Relaxed structures from a DFT study of SF4 adsorbed on a free monolayer of MoS2

They can include metastable forms and reference structures, such as a clean host or a free molecule. Learned potentials proposed many of the starting structures, and made any amorphous part.

A slab (F4Mo16S33), relaxed in r2SCAN+rVV10 with the first atom held:
53
Lattice="12.6927 0 0 -6.3464 10.9922 0 0 0 24" pbc="T T F"
S 1.587 0.916 5
S 4.761 0.915 5
S 7.934 0.915 5.001
S 11.107 0.915 5.001
S 0.001 3.663 5.001
S 3.174 3.663 5.002
S 6.346 3.662 5.001
S 9.52 3.662 5
S -1.585 6.41 5.001
S 1.587 6.411 5.003
S 4.76 6.411 5.002
S 7.933 6.41 5
S -3.172 9.158 5.001
S 0.002 9.158 5
S 3.174 9.158 5.001
S 6.345 9.158 4.999
Mo 0.001 1.831 6.556
Mo 3.174 1.83 6.557
Mo 6.347 1.831 6.557
Mo 9.52 1.83 6.556
Mo -1.586 4.578 6.556
Mo 1.587 4.579 6.558
Mo 4.761 4.579 6.557
Mo 7.934 4.578 6.555
Mo -3.173 7.323 6.556
Mo 0.001 7.328 6.558
Mo 3.174 7.327 6.558
Mo 6.347 7.328 6.557
Mo -4.764 10.076 6.554
Mo -1.581 10.076 6.554
Mo 1.588 10.074 6.556
Mo 4.76 10.075 6.556
S 1.586 0.914 8.112
S 4.761 0.914 8.112
S 7.934 0.914 8.112
S 11.107 0.914 8.112
S 0 3.662 8.112
S 3.174 3.662 8.113
S 6.348 3.662 8.112
S 9.52 3.662 8.112
S -1.585 6.409 8.112
S 1.587 6.411 8.114
S 4.761 6.411 8.113
S 7.932 6.408 8.111
S -3.173 9.161 8.099
S 0.003 9.16 8.113
S 3.174 9.159 8.112
S 6.345 9.16 8.112
S -3.241 8.059 11.105
F 7.786 8.054 11.207
F -1.577 8.187 11.171
F -3.3 9.597 11.382
F -3.201 7.517 12.571

A slab (F4Mo16S33), relaxed in r2SCAN+rVV10 with the first atom held:
53
Lattice="12.6927 0 0 -6.3464 10.9922 0 0 0 24" pbc="T T F"
S 1.587 0.916 5
S 4.76 0.917 4.999
S 7.934 0.916 4.999
S 11.108 0.917 4.999
S 0.001 3.664 5
S 3.174 3.664 5
S 6.347 3.663 4.998
S 9.522 3.663 4.997
S -1.585 6.412 4.998
S 1.588 6.412 4.999
S 4.76 6.412 4.998
S 7.934 6.413 4.999
S -3.172 9.161 4.998
S 0.002 9.161 4.998
S 3.174 9.16 4.998
S 6.347 9.162 4.997
Mo 0.001 1.832 6.555
Mo 3.174 1.832 6.555
Mo 6.347 1.832 6.554
Mo 9.521 1.832 6.554
Mo -1.586 4.58 6.555
Mo 1.587 4.58 6.555
Mo 4.761 4.581 6.554
Mo 7.935 4.576 6.551
Mo -3.169 7.33 6.553
Mo 0.002 7.329 6.553
Mo 3.174 7.328 6.554
Mo 6.344 7.332 6.552
Mo -4.76 10.076 6.555
Mo -1.585 10.077 6.553
Mo 1.588 10.077 6.554
Mo 4.761 10.077 6.553
S 1.587 0.916 8.111
S 4.761 0.916 8.11
S 7.934 0.916 8.109
S 11.107 0.916 8.11
S 0 3.664 8.111
S 3.175 3.664 8.11
S 6.348 3.664 8.11
S 9.521 3.662 8.11
S -1.583 6.413 8.109
S 1.587 6.413 8.11
S 4.76 6.413 8.11
S 7.932 6.411 8.097
S -3.171 9.162 8.109
S 0.001 9.161 8.109
S 3.174 9.161 8.109
S 6.345 9.162 8.11
S -3.795 6.95 11.107
F -2.971 5.502 11.213
F -4.723 8.337 11.168
F 7.588 6.145 11.386
F -3.342 7.254 12.572

A slab (F4Mo16S33), relaxed in r2SCAN+rVV10 with the first atom held:
53
Lattice="12.6927 0 0 -6.3464 10.9922 0 0 0 24" pbc="T T F"
S 1.587 0.916 5
S 4.758 0.916 5.002
S 7.93 0.916 5.001
S 11.104 0.915 5.002
S -0.001 3.665 5
S 3.172 3.664 5.002
S 6.345 3.664 5.002
S 9.517 3.664 5.001
S -1.588 6.411 5.002
S 1.585 6.411 5.001
S 4.759 6.411 5.002
S 7.931 6.411 5.002
S -3.175 9.159 5.002
S -0.002 9.159 5.001
S 3.171 9.158 5
S 6.345 9.159 5.001
Mo 0.002 1.834 6.554
Mo 3.172 1.832 6.557
Mo 6.344 1.832 6.556
Mo 9.515 1.833 6.557
Mo -1.588 4.579 6.556
Mo 1.585 4.58 6.557
Mo 4.759 4.58 6.558
Mo 7.932 4.579 6.557
Mo -3.175 7.327 6.557
Mo -0.001 7.327 6.557
Mo 3.171 7.327 6.557
Mo 6.345 7.328 6.557
Mo -4.762 10.076 6.556
Mo -1.588 10.076 6.557
Mo 1.585 10.075 6.555
Mo 4.758 10.072 6.556
S 1.585 0.916 8.112
S 4.758 0.916 8.113
S 7.929 0.914 8.111
S 11.107 0.917 8.101
S -0.001 3.663 8.113
S 3.172 3.664 8.113
S 6.345 3.664 8.113
S 9.518 3.664 8.114
S -1.588 6.411 8.112
S 1.585 6.412 8.113
S 4.758 6.412 8.113
S 7.932 6.411 8.113
S -3.175 9.16 8.112
S -0.001 9.16 8.112
S 3.17 9.158 8.112
S 6.346 9.159 8.113
S 10.214 0.415 11.136
F 9.392 1.864 11.225
F 4.798 10.023 11.204
F 11.532 1.229 11.349
F 9.812 0.155 12.625

A slab (F4Mo16S33), relaxed in r2SCAN+rVV10 with the first atom held:
53
Lattice="12.6927 0 0 -6.3464 10.9922 0 0 0 24" pbc="T T F"
S 1.587 0.916 5
S 4.761 0.916 5.003
S 7.936 0.916 5.001
S 11.107 0.916 5.002
S 0.001 3.665 5.002
S 3.174 3.666 5.001
S 6.348 3.666 5.002
S 9.521 3.665 5.002
S -1.585 6.412 5.002
S 1.588 6.413 5.003
S 4.761 6.413 5.004
S 7.933 6.412 5.002
S -3.173 9.16 5.002
S 0.002 9.16 5.002
S 3.174 9.161 5.004
S 6.347 9.161 5.003
Mo 0.001 1.832 6.557
Mo 3.17 1.834 6.555
Mo 6.352 1.834 6.556
Mo 9.521 1.832 6.557
Mo -1.585 4.58 6.558
Mo 1.588 4.581 6.558
Mo 4.761 4.58 6.558
Mo 7.934 4.581 6.558
Mo -3.172 7.328 6.556
Mo 0.001 7.328 6.557
Mo 3.174 7.329 6.559
Mo 6.348 7.329 6.559
Mo -4.759 10.078 6.558
Mo -1.585 10.073 6.557
Mo 1.588 10.078 6.559
Mo 4.761 10.077 6.559
S 1.586 0.917 8.113
S 4.76 0.919 8.101
S 7.936 0.917 8.114
S 11.108 0.917 8.113
S 0.001 3.664 8.113
S 3.174 3.664 8.113
S 6.348 3.664 8.114
S 9.521 3.664 8.113
S -1.586 6.412 8.113
S 1.587 6.412 8.114
S 4.761 6.412 8.114
S 7.935 6.412 8.113
S -3.173 9.158 8.112
S 0.002 9.159 8.114
S 3.174 9.161 8.115
S 6.348 9.161 8.114
S -1.651 10.816 11.11
F -3.319 10.832 11.196
F 0.013 10.922 11.192
F 4.653 1.363 11.384
F -1.635 10.277 12.578
